Relaxed structures: GaAs0.8125Sb0.1875/AlAs on GaAs0.8125Sb0.1875(001)

Each layer is strained to the substrate's lattice, and an alloy is one quasirandom cell.

A superlattice of the two layers (Al24As44Ga24Sb4), relaxed in r2SCAN:
96
Lattice="8.1133 0 0 0 8.1133 0 0 0 34.011" pbc="T T T"
Ga 0 0.027 0.729
Ga 0 4.03 0.729
Ga 4.057 0.001 0.757
Ga 4.057 4.055 0.757
As 2.016 0.02 2.142
As 6.098 0.02 2.142
As 2.016 4.036 2.142
As 6.098 4.036 2.142
Ga 1.949 6.085 3.497
Ga 6.164 6.085 3.497
Ga 2.033 2.028 3.584
Ga 6.08 2.028 3.584
As 0 2.028 4.97
As 4.057 2.028 5.023
As 0 6.085 4.962
Sb 4.057 6.085 5.01
Ga 0 0.003 6.367
Ga 0 4.054 6.367
Ga 4.057 0.084 6.514
Ga 4.057 3.973 6.514
As 1.975 0.015 7.841
As 6.138 0.015 7.841
As 1.975 4.041 7.841
As 6.138 4.041 7.841
Ga 1.938 6.085 9.233
Ga 6.176 6.085 9.233
Ga 1.921 2.028 9.253
Ga 6.192 2.028 9.253
As 0 2.028 10.739
Sb 4.057 2.028 10.75
As 0 6.085 10.736
Sb 4.057 6.085 10.751
Ga 0 0.015 12.15
Ga 0 4.041 12.15
Ga 4.057 0 12.351
Ga 4.057 4.057 12.351
As 1.969 0.014 13.647
As 6.144 0.014 13.647
As 1.969 4.043 13.647
As 6.144 4.043 13.647
Ga 1.914 6.085 15.014
Ga 6.199 6.085 15.014
Ga 1.993 2.028 15.084
Ga 6.121 2.028 15.084
As 0 2.028 16.531
As 4.057 2.028 16.471
As 0 6.085 16.532
Sb 4.057 6.085 16.477
Al 0 0.005 17.928
Al 0 4.051 17.928
Al 4.057 0.102 17.983
Al 4.057 3.955 17.983
As 2.014 0.019 19.357
As 6.099 0.019 19.357
As 2.014 4.038 19.357
As 6.099 4.038 19.357
Al 2.032 6.085 20.739
Al 6.081 6.085 20.739
Al 2.009 2.028 20.777
Al 6.105 2.028 20.777
As 0 6.085 22.141
As 4.057 6.085 22.146
As 0 2.028 22.189
As 4.057 2.028 22.153
Al 0 4.067 23.562
Al 4.057 4.058 23.553
Al 0 8.103 23.562
Al 4.057 8.112 23.553
As 2.03 4.06 24.957
As 6.083 4.06 24.957
As 2.03 8.11 24.957
As 6.083 8.11 24.957
Al 2.028 2.028 26.355
Al 6.085 2.028 26.355
Al 2.03 6.085 26.36
Al 6.084 6.085 26.36
As 0 2.028 27.758
As 4.057 2.028 27.757
As 0 6.085 27.758
As 4.057 6.085 27.756
Al 0 -0.001 29.16
Al 0 4.057 29.16
Al 4.057 4.059 29.155
Al 4.057 8.111 29.155
As 2.031 4.061 30.557
As 6.082 4.061 30.557
As 2.031 8.109 30.557
As 6.082 8.109 30.557
Al 2.039 2.028 31.948
Al 6.075 2.028 31.948
Al 2.029 6.085 31.965
Al 6.085 6.085 31.965
As 0 2.028 33.315
As 4.057 2.028 33.357
As 0 6.085 33.363
As 4.057 6.085 33.363
